Relaxed structures from a DFT study of Nb on Ga's site in Ga2O3 (C2/m)

They can include metastable forms and reference structures, such as a clean host or a free molecule. Learned potentials proposed many of the starting structures, and made any amorphous part.

A periodic cell (Ga67NbO102, charge +2), relaxed in HSE06:
170
Lattice="-3.3664 -4.563 -11.2802 -1.3865 -12.168 5.6401 -10.8923 6.084 -5.6401" pbc="T T T"
Ga -13.564 1.52 -15.258
O -13.096 -4.565 -13.48
O -13.11 -1.518 -13.484
O -13.087 1.531 -13.488
Ga -10.195 -3.047 -12.935
Ga -10.19 -0.01 -12.941
O -9.211 -4.571 -12.638
O -9.202 -1.526 -12.646
Ga -13.449 -6.077 -12.323
Ga -13.419 -3.043 -12.328
Ga -13.413 0.009 -12.33
O -11.545 -6.087 -11.631
O -5.411 -4.571 -11.645
O -11.541 -3.043 -11.639
O -11.533 0.007 -11.646
O -13.614 -7.605 -10.91
O -7.453 -6.094 -10.946
O -13.598 -4.568 -10.914
O -7.461 -3.051 -10.92
O -13.59 -1.519 -10.92
Ga -11.72 -10.656 -10.244
Ga -11.736 -7.603 -10.25
Ga -5.561 -6.09 -10.25
Ga -11.72 -4.552 -10.238
Ga -5.579 -3.061 -10.229
Ga -11.707 -1.52 -10.229
Ga -11.713 1.52 -10.226
O -9.806 -7.606 -9.882
O -3.658 -6.087 -9.904
O -9.801 -4.545 -9.894
O -9.793 -1.516 -9.905
O -9.788 1.528 -9.929
Ga -8.834 -9.145 -9.75
Ga -8.835 -6.066 -9.749
Ga -8.798 -3.026 -9.621
Ga -8.819 0.005 -9.604
O -12.039 -12.165 -9.072
O -12.035 -9.124 -9.081
O -5.929 -7.608 -9.08
O -12.039 -6.086 -9.077
O -5.938 -4.586 -9.074
O -12.043 -3.043 -9.069
O -5.926 -1.542 -9.067
O -12.038 0.001 -9.074
O -12.037 3.042 -9.074
O -8.393 -9.098 -7.895
O -8.394 -6.112 -7.892
O -8.347 -12.188 -7.848
O -8.35 -3.023 -7.839
O -8.34 0.019 -7.84
Ga -5.457 -13.686 -7.298
Ga -5.456 -10.646 -7.307
Ga -11.655 -9.166 -7.309
Ga -5.349 -7.604 -7.347
Ga -11.657 -6.045 -7.306
Ga -5.46 -4.567 -7.306
Ga -11.588 -3.031 -7.296
Ga -5.464 -1.529 -7.292
Ga -11.583 0.006 -7.297
Ga -11.581 3.046 -7.298
O -4.476 -12.161 -7.003
O -10.58 -10.635 -7.02
O -4.447 -9.141 -7.002
O -10.618 -7.605 -7.014
O -4.445 -6.067 -7.004
O -10.589 -4.573 -7.016
O -4.479 -3.051 -7.004
O -10.595 -1.517 -7.004
O -10.593 1.526 -7.012
O -10.594 4.568 -7.018
Nb -8.674 -7.606 -6.766
Ga -8.679 -13.73 -6.694
Ga -2.563 -3.042 -6.688
Ga -8.688 -1.481 -6.682
Ga -8.684 1.535 -6.676
Ga -8.702 -10.759 -6.642
Ga -8.712 -4.452 -6.635
O -6.79 -7.601 -6.087
O -6.804 -13.685 -5.999
O -6.836 -10.6 -6.023
O -12.94 -9.121 -5.999
O -12.946 -6.088 -5.999
O -6.838 -4.608 -6.021
O -6.808 -1.531 -5.994
O -6.799 1.524 -5.995
O -8.851 -12.17 -5.261
O -8.864 -9.075 -5.281
O -8.868 -6.128 -5.281
O -2.701 -4.56 -5.282
O -8.859 -3.038 -5.255
O -2.717 -1.525 -5.28
O -8.85 0.006 -5.271
O -8.842 3.05 -5.277
Ga -6.961 -12.204 -4.569
Ga -13.118 -7.602 -4.581
Ga -6.927 -6.046 -4.552
Ga -6.962 -3.012 -4.575
Ga -6.965 0.013 -4.582
Ga -6.953 3.042 -4.588
Ga -6.926 -9.171 -4.546
O -5.058 -15.218 -4.265
O -5.057 -12.169 -4.273
O -5.035 -9.133 -4.286
O -11.187 -7.598 -4.298
O -5.036 -6.089 -4.288
O -11.183 -4.555 -4.284
O -5.056 -3.053 -4.275
O -11.193 -1.509 -4.263
O -5.053 -0.004 -4.273
O -11.183 1.527 -4.262
Ga -4.073 -13.695 -3.978
Ga -4.049 -10.659 -3.98
Ga -10.225 -9.117 -3.951
Ga -4.041 -7.611 -3.991
Ga -10.23 -6.076 -3.95
Ga -4.047 -4.564 -3.997
Ga -10.217 -3.029 -3.958
Ga -4.069 -1.526 -3.995
Ga -10.195 0.005 -3.973
Ga -10.184 3.043 -3.984
O -7.27 -7.606 -3.472
O -7.308 -10.665 -3.431
O -7.309 -4.55 -3.436
O -7.305 -1.511 -3.427
O -7.296 1.528 -3.426
O -3.601 -13.692 -2.206
O -3.593 -10.658 -2.208
O -9.72 -9.114 -2.203
O -3.597 -7.615 -2.216
O -9.725 -6.077 -2.201
O -3.591 -4.573 -2.225
O -9.74 -3.037 -2.193
O -3.591 -1.529 -2.227
O -3.587 1.505 -2.218
Ga -6.837 -7.605 -1.667
Ga -6.844 -4.557 -1.658
Ga -6.843 -1.52 -1.658
Ga -6.845 -10.653 -1.647
O -5.861 -12.176 -1.375
O -5.853 -9.129 -1.395
O -5.852 -6.08 -1.386
O -11.992 -4.559 -1.373
O -5.85 -3.042 -1.357
Ga -3.934 -9.134 -1.054
Ga -3.925 -6.096 -1.073
Ga -3.918 -3.05 -1.089
Ga -3.924 -0.011 -1.072
Ga -3.953 -12.173 -1.046
Ga -10.072 -7.598 -1.035
Ga -10.084 -4.558 -1.038
O -2.041 -9.132 -0.366
O -8.179 -7.598 -0.369
O -2.042 -6.082 -0.368
O -8.18 -4.559 -0.356
O -2.041 -3.045 -0.37
O -4.088 -4.563 0.33
O -4.101 -10.65 0.356
O -4.096 -7.605 0.351
O -10.237 -6.08 0.365
Ga -2.211 -7.599 1.045
Ga -2.194 -4.566 1.029
Ga -2.219 -10.637 1.052
O -6.427 -9.133 1.365
O -6.432 -6.103 1.375
Ga -5.445 -10.657 1.649
Ga -5.431 -7.624 1.65
O -2.537 -12.162 2.205
O -2.548 -9.118 2.205
O -2.569 -6.069 2.204
Ga -2.084 -12.165 3.982

A periodic cell (Ga67NbO102, charge +1, net moment 1 μB), relaxed in HSE06:
170
Lattice="-3.3664 -4.563 -11.2802 -1.3865 -12.168 5.6401 -10.8923 6.084 -5.6401" pbc="T T T"
Ga -13.559 1.519 -15.256
O -13.099 -4.565 -13.484
O -13.11 -1.519 -13.484
O -13.09 1.528 -13.483
Ga -10.203 -3.051 -12.94
Ga -10.207 -0.019 -12.943
O -9.214 -1.532 -12.65
O -9.212 -4.57 -12.649
Ga -13.442 -6.084 -12.326
Ga -13.429 -3.045 -12.328
Ga -13.427 0.005 -12.326
O -11.544 -6.089 -11.64
O -5.407 -4.568 -11.642
O -11.549 -3.043 -11.645
O -11.548 -0.002 -11.643
O -13.603 -7.607 -10.914
O -7.455 -6.087 -10.933
O -13.6 -4.567 -10.916
O -7.462 -3.05 -10.917
O -13.602 -1.52 -10.919
Ga -11.715 -10.658 -10.243
Ga -11.711 -7.604 -10.247
Ga -5.565 -6.085 -10.24
Ga -11.715 -4.553 -10.242
Ga -5.571 -3.052 -10.231
Ga -11.714 -1.518 -10.232
Ga -11.717 1.519 -10.225
O -9.789 -7.606 -9.871
O -3.656 -6.086 -9.904
O -9.804 -4.548 -9.917
O -9.801 -1.516 -9.911
O -9.8 1.519 -9.914
Ga -8.813 -9.149 -9.677
Ga -8.812 -6.062 -9.679
Ga -8.809 -3.03 -9.624
Ga -8.813 0 -9.616
O -12.05 -12.173 -9.078
O -12.045 -9.127 -9.086
O -5.925 -7.606 -9.075
O -12.048 -6.084 -9.086
O -5.915 -4.573 -9.073
O -12.055 -3.038 -9.076
O -5.913 -1.533 -9.072
O -12.054 0.002 -9.073
O -12.035 3.047 -9.073
O -8.377 -9.2 -7.876
O -8.377 -6.01 -7.876
O -8.354 -12.202 -7.849
O -8.354 -3.009 -7.847
O -8.348 0.015 -7.845
Ga -5.452 -13.69 -7.298
Ga -5.45 -10.653 -7.301
Ga -11.656 -9.17 -7.313
Ga -5.384 -7.605 -7.327
Ga -11.657 -6.041 -7.313
Ga -5.454 -4.56 -7.3
Ga -11.602 -3.025 -7.301
Ga -5.459 -1.523 -7.297
Ga -11.593 0.008 -7.299
Ga -11.587 3.047 -7.295
O -4.464 -12.17 -7.008
O -10.614 -10.653 -7.018
O -4.454 -9.137 -7.004
O -10.654 -7.605 -7.015
O -4.452 -6.072 -7.006
O -10.618 -4.557 -7.017
O -4.468 -3.041 -7.007
O -10.606 -1.512 -7.01
O -10.6 1.526 -7.01
O -10.596 4.567 -7.016
Ga -8.686 -13.721 -6.686
Ga -8.7 -10.73 -6.67
Nb -8.708 -7.605 -6.704
Ga -8.704 -4.481 -6.67
Ga -2.56 -3.039 -6.681
Ga -8.693 -1.49 -6.684
Ga -8.689 1.529 -6.68
O -6.796 -13.695 -6
O -6.797 -10.646 -6.001
O -12.944 -9.124 -5.994
O -6.783 -7.604 -6.045
O -12.946 -6.084 -5.994
O -6.8 -4.565 -6.001
O -6.801 -1.518 -6
O -6.799 1.522 -5.998
O -8.851 -12.187 -5.273
O -8.856 -9.195 -5.272
O -8.858 -6.015 -5.272
O -2.708 -4.56 -5.276
O -8.855 -3.023 -5.272
O -2.711 -1.521 -5.274
O -8.853 0.007 -5.275
O -8.848 3.045 -5.278
Ga -6.952 -12.192 -4.588
Ga -6.937 -9.175 -4.558
Ga -13.1 -7.602 -4.584
Ga -6.94 -6.041 -4.561
Ga -6.957 -3.022 -4.592
Ga -6.962 0.005 -4.589
Ga -6.958 3.037 -4.593
O -5.044 -15.215 -4.265
O -5.042 -12.173 -4.265
O -5.038 -9.133 -4.272
O -11.161 -7.6 -4.297
O -5.041 -6.086 -4.276
O -11.189 -4.551 -4.272
O -5.047 -3.044 -4.268
O -11.19 -1.513 -4.267
O -5.049 -0.003 -4.269
O -11.185 1.526 -4.263
Ga -4.054 -13.695 -3.976
Ga -4.047 -10.657 -3.977
Ga -10.209 -9.135 -3.959
Ga -4.049 -7.609 -3.983
Ga -10.211 -6.064 -3.957
Ga -4.052 -4.562 -3.986
Ga -10.203 -3.03 -3.973
Ga -4.06 -1.522 -3.984
Ga -10.197 0.004 -3.977
Ga -10.188 3.042 -3.982
O -7.294 -7.607 -3.47
O -7.296 -10.671 -3.423
O -7.297 -4.543 -3.426
O -7.3 -1.516 -3.433
O -7.301 1.521 -3.432
O -3.59 -13.69 -2.2
O -3.591 -10.654 -2.201
O -9.728 -9.12 -2.2
O -3.598 -7.61 -2.209
O -9.727 -6.078 -2.198
O -3.594 -4.567 -2.213
O -9.736 -3.04 -2.202
O -3.589 -1.527 -2.213
O -3.59 1.506 -2.209
Ga -6.845 -7.605 -1.674
Ga -6.835 -4.557 -1.652
Ga -6.838 -1.522 -1.662
Ga -6.839 -10.653 -1.645
O -5.853 -12.174 -1.367
O -5.854 -9.125 -1.389
O -5.853 -6.086 -1.39
O -11.987 -4.562 -1.371
O -5.847 -3.04 -1.354
Ga -3.932 -6.091 -1.059
Ga -3.925 -3.046 -1.064
Ga -3.929 -0.009 -1.056
Ga -3.948 -12.171 -1.04
Ga -3.938 -9.128 -1.047
Ga -10.074 -7.601 -1.039
Ga -10.077 -4.557 -1.039
O -2.049 -9.123 -0.362
O -8.183 -7.604 -0.372
O -2.046 -6.082 -0.364
O -8.178 -4.558 -0.358
O -2.041 -3.043 -0.363
O -4.092 -4.565 0.344
O -4.101 -10.647 0.363
O -4.1 -7.604 0.359
O -10.235 -6.084 0.365
Ga -2.211 -7.601 1.047
Ga -2.202 -4.566 1.038
Ga -2.215 -10.637 1.054
O -6.433 -9.135 1.363
O -6.436 -6.101 1.357
Ga -5.446 -10.654 1.659
Ga -5.443 -7.62 1.654
O -2.53 -12.166 2.206
O -2.549 -9.12 2.208
O -2.551 -6.078 2.207
Ga -2.083 -12.165 3.985

A periodic cell (Ga67NbO102, charge +2), relaxed in DD-r2SCAN (26.5% exact exchange):
170
Lattice="-3.3153 -4.5262 -11.2031 -1.3831 -12.0698 5.6015 -10.7797 6.0349 -5.6015" pbc="T T T"
Ga -13.404 1.508 -15.151
O -12.939 -4.528 -13.388
O -12.955 -1.504 -13.391
O -12.93 1.521 -13.394
Ga -10.077 -0.011 -12.851
Ga -10.081 -3.022 -12.846
O -9.1 -4.534 -12.554
O -9.091 -1.514 -12.562
Ga -13.298 -6.029 -12.237
Ga -13.268 -3.019 -12.242
Ga -13.263 0.01 -12.243
O -5.337 -4.534 -11.559
O -11.409 -3.017 -11.555
O -11.401 0.008 -11.561
O -11.411 -6.038 -11.548
O -7.366 -6.044 -10.873
O -13.469 -7.543 -10.839
O -13.453 -4.531 -10.842
O -7.374 -3.026 -10.849
O -13.446 -1.506 -10.848
Ga -11.594 -10.571 -10.173
Ga -11.607 -7.541 -10.179
Ga -5.494 -6.04 -10.177
Ga -11.593 -4.514 -10.169
Ga -5.51 -3.035 -10.159
Ga -11.58 -1.506 -10.158
Ga -11.587 1.508 -10.154
O -9.68 1.517 -9.856
O -9.696 -7.544 -9.803
O -3.609 -6.037 -9.83
O -9.694 -4.505 -9.824
O -9.686 -1.502 -9.835
Ga -8.731 -9.074 -9.68
Ga -8.731 -6.013 -9.679
Ga -8.694 -2.999 -9.555
Ga -8.713 0.006 -9.538
O -11.92 -12.067 -9.009
O -11.915 -9.05 -9.02
O -5.868 -7.546 -9.011
O -11.919 -6.036 -9.016
O -5.875 -4.548 -9.009
O -11.923 -3.017 -9.006
O -5.863 -1.528 -9.005
O -11.918 0.002 -9.01
O -11.916 3.019 -9.009
O -8.248 -12.091 -7.794
O -8.291 -9.037 -7.84
O -8.293 -6.048 -7.839
O -8.251 -2.996 -7.787
O -8.239 0.019 -7.786
Ga -5.395 -10.562 -7.255
Ga -11.544 -9.095 -7.26
Ga -5.286 -7.542 -7.292
Ga -11.547 -5.992 -7.257
Ga -5.4 -4.527 -7.254
Ga -5.397 -13.576 -7.248
Ga -11.473 -3.005 -7.246
Ga -5.406 -1.515 -7.243
Ga -11.467 0.007 -7.246
Ga -11.465 3.022 -7.246
O -4.417 -12.064 -6.957
O -10.47 -10.548 -6.974
O -4.39 -9.068 -6.955
O -10.516 -7.543 -6.97
O -4.387 -6.015 -6.957
O -10.478 -4.536 -6.97
O -4.422 -3.024 -6.958
O -10.482 -1.504 -6.958
O -10.479 1.515 -6.965
O -10.48 4.532 -6.971
Nb -8.585 -7.543 -6.722
Ga -8.584 -13.618 -6.646
Ga -8.608 -10.671 -6.6
Ga -8.617 -4.415 -6.595
Ga -2.527 -3.015 -6.638
Ga -8.594 -1.468 -6.635
Ga -8.59 1.523 -6.628
O -6.726 -13.575 -5.954
O -6.757 -10.517 -5.977
O -12.807 -9.046 -5.951
O -6.708 -7.54 -6.035
O -12.813 -6.037 -5.95
O -6.76 -4.568 -5.975
O -6.731 -1.517 -5.95
O -6.722 1.512 -5.95
O -8.761 -12.072 -5.229
O -8.773 -9.006 -5.246
O -8.777 -6.074 -5.247
O -2.669 -4.522 -5.248
O -8.769 -3.012 -5.224
O -2.686 -1.512 -5.246
O -8.761 0.007 -5.238
O -8.753 3.026 -5.243
Ga -6.894 0.013 -4.551
Ga -6.882 3.018 -4.556
Ga -6.889 -12.103 -4.54
Ga -6.853 -9.095 -4.515
Ga -12.987 -7.54 -4.549
Ga -6.855 -5.998 -4.52
Ga -6.891 -2.989 -4.546
O -4.98 -9.059 -4.252
O -11.074 -7.536 -4.266
O -4.982 -6.04 -4.254
O -11.072 -4.517 -4.251
O -5.004 -15.094 -4.231
O -5.003 -12.069 -4.24
O -5.003 -3.029 -4.242
O -11.082 -1.496 -4.229
O -5.001 -0.005 -4.24
O -11.073 1.516 -4.227
Ga -3.997 -10.572 -3.951
Ga -3.989 -7.549 -3.96
Ga -3.996 -4.527 -3.967
Ga -4.02 -1.514 -3.965
Ga -10.075 3.02 -3.954
Ga -4.022 -13.583 -3.949
Ga -10.116 -9.044 -3.922
Ga -10.121 -6.025 -3.921
Ga -10.107 -3.002 -3.93
Ga -10.087 0.007 -3.944
O -7.241 -10.578 -3.407
O -7.204 -7.544 -3.446
O -7.242 -4.513 -3.412
O -7.238 -1.5 -3.404
O -7.231 1.515 -3.401
O -3.553 -13.58 -2.189
O -3.545 -10.572 -2.191
O -9.616 -9.04 -2.186
O -3.55 -7.553 -2.199
O -9.62 -6.028 -2.184
O -3.545 -4.535 -2.208
O -9.635 -3.013 -2.178
O -3.546 -1.517 -2.21
O -3.541 1.493 -2.202
Ga -6.775 -7.543 -1.655
Ga -6.783 -10.566 -1.636
Ga -6.782 -4.52 -1.648
Ga -6.781 -1.508 -1.648
O -5.802 -12.077 -1.367
O -5.793 -9.054 -1.387
O -5.793 -6.03 -1.378
O -11.873 -4.522 -1.365
O -5.791 -3.017 -1.348
Ga -3.885 -6.047 -1.063
Ga -3.878 -3.025 -1.078
Ga -3.883 -0.01 -1.063
Ga -3.914 -12.074 -1.036
Ga -3.893 -9.06 -1.045
Ga -9.974 -7.537 -1.026
Ga -9.984 -4.52 -1.029
O -2.02 -9.057 -0.358
O -8.098 -7.537 -0.361
O -2.02 -6.033 -0.359
O -2.018 -3.019 -0.359
O -8.099 -4.521 -0.348
O -4.061 -7.543 0.347
O -4.052 -4.526 0.327
O -4.066 -10.563 0.351
O -10.144 -6.031 0.36
Ga -2.201 -10.55 1.047
Ga -2.194 -7.536 1.039
Ga -2.178 -4.529 1.025
O -6.372 -9.06 1.359
O -6.377 -6.056 1.368
Ga -5.393 -10.571 1.64
Ga -5.378 -7.564 1.64
O -2.524 -12.064 2.192
O -2.536 -9.043 2.192
O -2.557 -6.02 2.192
Ga -2.076 -12.067 3.957

A periodic cell (Ga67NbO102, charge +1, net moment 1 μB), relaxed in DD-r2SCAN (26.5% exact exchange):
170
Lattice="-3.3153 -4.5262 -11.2031 -1.3831 -12.0698 5.6015 -10.7797 6.0349 -5.6015" pbc="T T T"
Ga -13.4 1.508 -15.151
O -12.943 -4.528 -13.392
O -12.955 -1.506 -13.392
O -12.934 1.518 -13.39
Ga -10.089 -3.027 -12.852
Ga -10.093 -0.019 -12.855
O -9.101 -4.533 -12.566
O -9.102 -1.52 -12.566
Ga -13.292 -6.034 -12.241
Ga -13.279 -3.02 -12.243
Ga -13.277 0.006 -12.241
O -11.412 -6.04 -11.557
O -5.333 -4.53 -11.558
O -11.418 -3.017 -11.562
O -11.416 0 -11.56
O -7.368 -6.037 -10.862
O -13.458 -7.545 -10.844
O -13.455 -4.529 -10.846
O -7.375 -3.026 -10.846
O -13.458 -1.507 -10.848
Ga -11.589 -10.572 -10.175
Ga -11.584 -7.542 -10.178
Ga -5.498 -6.036 -10.169
Ga -11.589 -4.515 -10.174
Ga -5.501 -3.027 -10.162
Ga -11.588 -1.505 -10.162
Ga -11.591 1.507 -10.155
O -9.681 -7.544 -9.797
O -3.607 -6.036 -9.833
O -9.697 -4.508 -9.849
O -9.694 -1.503 -9.841
O -9.694 1.506 -9.843
Ga -8.709 -9.078 -9.613
Ga -8.709 -6.01 -9.614
Ga -8.704 -3.004 -9.559
Ga -8.708 0 -9.55
O -11.929 -12.074 -9.015
O -11.926 -9.053 -9.027
O -5.863 -7.544 -9.009
O -11.929 -6.034 -9.026
O -5.851 -4.534 -9.011
O -11.934 -3.013 -9.014
O -5.849 -1.52 -9.01
O -11.933 0.003 -9.011
O -11.914 3.023 -9.01
O -8.254 -12.105 -7.796
O -8.27 -9.137 -7.828
O -8.271 -5.95 -7.828
O -8.254 -2.982 -7.794
O -8.247 0.017 -7.792
Ga -5.391 -10.567 -7.251
Ga -11.545 -9.099 -7.266
Ga -5.322 -7.543 -7.275
Ga -11.546 -5.989 -7.266
Ga -5.395 -4.521 -7.251
Ga -11.485 -2.999 -7.252
Ga -5.392 -13.579 -7.249
Ga -5.4 -1.509 -7.249
Ga -11.476 0.009 -7.249
Ga -11.47 3.023 -7.245
O -4.407 -12.072 -6.963
O -10.501 -10.566 -6.973
O -4.397 -9.064 -6.959
O -10.553 -7.543 -6.974
O -4.395 -6.02 -6.96
O -10.505 -4.52 -6.972
O -4.412 -3.015 -6.962
O -10.491 -1.499 -6.965
O -10.486 1.514 -6.964
O -10.482 4.53 -6.97
Nb -8.618 -7.543 -6.663
Ga -8.591 -13.611 -6.639
Ga -8.604 -10.645 -6.625
Ga -8.609 -4.442 -6.626
Ga -2.524 -3.014 -6.633
Ga -8.598 -1.477 -6.638
Ga -8.594 1.517 -6.633
O -6.718 -13.585 -5.956
O -6.72 -10.563 -5.956
O -6.701 -7.542 -5.994
O -6.724 -4.525 -5.957
O -6.724 -1.504 -5.956
O -6.722 1.51 -5.953
O -12.81 -9.05 -5.947
O -12.813 -6.033 -5.948
O -8.761 -12.089 -5.241
O -8.764 -9.126 -5.236
O -8.767 -5.959 -5.236
O -2.676 -4.522 -5.244
O -8.766 -2.997 -5.24
O -2.679 -1.508 -5.241
O -8.763 0.008 -5.242
O -8.758 3.021 -5.245
Ga -6.879 -12.093 -4.557
Ga -12.969 -7.54 -4.553
Ga -6.885 -2.997 -4.562
Ga -6.89 0.006 -4.558
Ga -6.887 3.013 -4.562
Ga -6.865 -9.1 -4.527
Ga -6.868 -5.992 -4.529
O -11.048 -7.538 -4.266
O -4.99 -15.091 -4.232
O -4.988 -12.075 -4.233
O -4.985 -9.059 -4.24
O -4.988 -6.037 -4.243
O -11.079 -4.512 -4.24
O -4.994 -3.019 -4.236
O -11.079 -1.5 -4.235
O -4.996 -0.003 -4.237
O -11.075 1.514 -4.231
Ga -3.999 -7.547 -3.955
Ga -4.003 -4.524 -3.957
Ga -4.01 -1.509 -3.956
Ga -10.08 3.018 -3.954
Ga -4.003 -13.584 -3.948
Ga -3.996 -10.57 -3.949
Ga -10.101 -9.062 -3.93
Ga -10.103 -6.013 -3.928
Ga -10.095 -3.004 -3.945
Ga -10.09 0.005 -3.949
O -7.228 -10.584 -3.399
O -7.229 -7.545 -3.445
O -7.229 -4.505 -3.403
O -7.233 -1.503 -3.41
O -7.235 1.509 -3.408
O -3.542 -13.579 -2.185
O -3.544 -10.568 -2.186
O -9.624 -9.046 -2.185
O -3.551 -7.548 -2.194
O -9.623 -6.029 -2.183
O -3.548 -4.53 -2.198
O -9.631 -3.016 -2.187
O -3.543 -1.514 -2.199
O -3.544 1.494 -2.195
Ga -6.783 -7.543 -1.663
Ga -6.776 -1.51 -1.652
Ga -6.777 -10.566 -1.634
Ga -6.772 -4.52 -1.642
O -5.793 -12.075 -1.36
O -5.794 -9.05 -1.382
O -5.793 -6.036 -1.383
O -11.869 -4.524 -1.364
O -5.787 -3.014 -1.346
Ga -3.892 -6.041 -1.051
Ga -3.884 -3.021 -1.056
Ga -3.908 -12.072 -1.031
Ga -3.897 -9.054 -1.04
Ga -9.976 -7.539 -1.031
Ga -9.978 -4.519 -1.031
Ga -3.888 -0.009 -1.049
O -2.027 -9.049 -0.356
O -8.102 -7.543 -0.366
O -2.024 -6.032 -0.358
O -8.097 -4.521 -0.352
O -2.019 -3.018 -0.355
O -4.057 -4.528 0.338
O -4.067 -10.56 0.357
O -4.065 -7.542 0.352
O -10.142 -6.035 0.359
Ga -2.198 -10.55 1.047
Ga -2.193 -7.539 1.039
Ga -2.185 -4.529 1.032
O -6.381 -6.053 1.348
O -6.377 -9.062 1.357
Ga -5.393 -10.567 1.648
Ga -5.389 -7.559 1.643
O -2.517 -12.068 2.192
O -2.537 -9.046 2.193
O -2.538 -6.029 2.192
Ga -2.075 -12.067 3.958

A periodic cell (Ga67NbO102, charge +2), relaxed in r2SCAN:
170
Lattice="-3.3555 -4.5596 -11.2827 -1.3864 -12.1589 5.6413 -10.8701 6.0794 -5.6413" pbc="T T T"
Ga -13.528 1.519 -15.257
O -13.048 -4.562 -13.482
O -13.063 -1.516 -13.485
O -13.038 1.532 -13.489
Ga -10.176 -3.045 -12.94
Ga -10.172 -0.011 -12.945
O -9.178 -1.525 -12.653
O -9.187 -4.568 -12.644
Ga -13.417 -6.073 -12.325
Ga -13.387 -3.041 -12.33
Ga -13.382 0.01 -12.331
O -11.514 -6.082 -11.627
O -5.393 -4.567 -11.639
O -11.512 -3.039 -11.634
O -11.504 0.008 -11.64
O -7.436 -6.089 -10.954
O -13.587 -7.598 -10.918
O -13.572 -4.564 -10.921
O -7.446 -3.049 -10.928
O -13.564 -1.517 -10.928
Ga -11.71 -7.596 -10.251
Ga -11.696 -10.649 -10.244
Ga -5.548 -6.085 -10.248
Ga -11.696 -4.547 -10.24
Ga -5.565 -3.057 -10.23
Ga -11.682 -1.517 -10.229
Ga -11.689 1.519 -10.225
O -9.785 -7.599 -9.867
O -3.649 -6.082 -9.898
O -9.783 -4.538 -9.891
O -9.773 -1.513 -9.902
O -9.768 1.528 -9.925
Ga -8.812 -9.142 -9.752
Ga -8.812 -6.057 -9.751
Ga -8.772 -3.022 -9.62
Ga -8.793 0.006 -9.602
O -12.033 -12.156 -9.073
O -12.027 -9.117 -9.084
O -5.934 -7.601 -9.075
O -12.031 -6.081 -9.08
O -5.941 -4.581 -9.074
O -12.036 -3.039 -9.071
O -5.929 -1.539 -9.069
O -12.03 0.002 -9.074
O -12.029 3.041 -9.073
O -8.359 -9.11 -7.9
O -8.36 -6.087 -7.898
O -8.312 -12.179 -7.848
O -8.315 -3.018 -7.84
O -8.304 0.019 -7.841
Ga -5.449 -13.676 -7.301
Ga -5.447 -10.639 -7.31
Ga -11.643 -9.162 -7.313
Ga -5.338 -7.597 -7.345
Ga -11.646 -6.036 -7.31
Ga -5.451 -4.561 -7.309
Ga -11.57 -3.027 -7.3
Ga -5.458 -1.526 -7.297
Ga -11.565 0.007 -7.3
Ga -11.562 3.044 -7.299
O -4.461 -12.153 -7.009
O -10.56 -10.626 -7.026
O -4.433 -9.135 -7.006
O -10.606 -7.598 -7.022
O -4.431 -6.059 -7.008
O -10.568 -4.57 -7.021
O -4.466 -3.046 -7.009
O -10.572 -1.515 -7.009
O -10.568 1.526 -7.017
O -10.569 4.566 -7.023
Nb -8.659 -7.599 -6.778
Ga -8.66 -13.718 -6.693
Ga -2.555 -3.038 -6.687
Ga -8.669 -1.48 -6.682
Ga -8.664 1.534 -6.677
Ga -8.684 -10.748 -6.647
Ga -8.693 -4.45 -6.641
O -6.766 -7.596 -6.073
O -6.785 -13.676 -5.994
O -6.816 -10.596 -6.017
O -12.913 -9.113 -5.99
O -12.919 -6.082 -5.989
O -6.819 -4.601 -6.015
O -6.79 -1.528 -5.989
O -6.781 1.524 -5.99
O -8.836 -12.163 -5.268
O -8.847 -9.073 -5.285
O -8.852 -6.118 -5.286
O -2.697 -4.556 -5.287
O -8.845 -3.033 -5.262
O -2.714 -1.523 -5.285
O -8.836 0.007 -5.277
O -8.828 3.048 -5.283
Ga -6.948 -12.191 -4.571
Ga -13.093 -7.595 -4.578
Ga -6.916 -6.045 -4.553
Ga -6.95 -3.013 -4.577
Ga -6.952 0.012 -4.583
Ga -6.941 3.04 -4.588
Ga -6.914 -9.16 -4.548
O -5.048 -15.206 -4.259
O -5.047 -12.159 -4.268
O -5.025 -9.126 -4.28
O -11.165 -7.592 -4.295
O -5.027 -6.085 -4.282
O -11.163 -4.551 -4.279
O -5.047 -3.051 -4.269
O -11.173 -1.507 -4.257
O -5.045 -0.004 -4.267
O -11.164 1.527 -4.255
Ga -4.058 -13.684 -3.974
Ga -4.034 -10.65 -3.977
Ga -4.026 -7.605 -3.987
Ga -4.033 -4.561 -3.993
Ga -10.191 -3.025 -3.955
Ga -4.056 -1.525 -3.992
Ga -10.17 0.006 -3.969
Ga -10.158 3.042 -3.98
Ga -10.198 -9.11 -3.948
Ga -10.203 -6.07 -3.947
O -7.274 -7.599 -3.469
O -7.31 -10.655 -3.432
O -7.311 -4.547 -3.436
O -7.307 -1.512 -3.428
O -7.3 1.526 -3.426
O -3.574 -13.68 -2.204
O -3.566 -10.65 -2.206
O -9.684 -9.107 -2.202
O -3.571 -7.609 -2.215
O -9.688 -6.073 -2.2
O -3.566 -4.569 -2.224
O -9.702 -3.035 -2.192
O -3.566 -1.528 -2.225
O -3.562 1.505 -2.217
Ga -6.837 -10.643 -1.65
Ga -6.829 -7.599 -1.668
Ga -6.836 -4.554 -1.662
Ga -6.835 -1.519 -1.662
O -5.848 -12.166 -1.38
O -5.839 -9.121 -1.399
O -5.838 -6.075 -1.389
O -11.966 -4.555 -1.377
O -5.837 -3.04 -1.357
Ga -3.925 -9.126 -1.053
Ga -3.916 -6.091 -1.073
Ga -3.909 -3.047 -1.088
Ga -3.914 -0.01 -1.072
Ga -3.946 -12.163 -1.044
Ga -10.052 -7.593 -1.035
Ga -10.063 -4.554 -1.038
O -2.035 -9.124 -0.358
O -8.161 -7.593 -0.361
O -2.036 -6.077 -0.359
O -2.033 -3.042 -0.36
O -8.161 -4.555 -0.348
O -4.092 -7.598 0.347
O -4.082 -4.559 0.326
O -4.097 -10.641 0.352
O -10.222 -6.075 0.361
Ga -2.209 -7.592 1.047
Ga -2.192 -4.562 1.034
Ga -2.216 -10.628 1.056
O -6.419 -9.126 1.371
O -6.425 -6.101 1.38
Ga -5.432 -10.649 1.655
Ga -5.416 -7.62 1.655
O -2.55 -12.153 2.208
O -2.562 -9.11 2.207
O -2.582 -6.064 2.206
Ga -2.086 -12.155 3.983
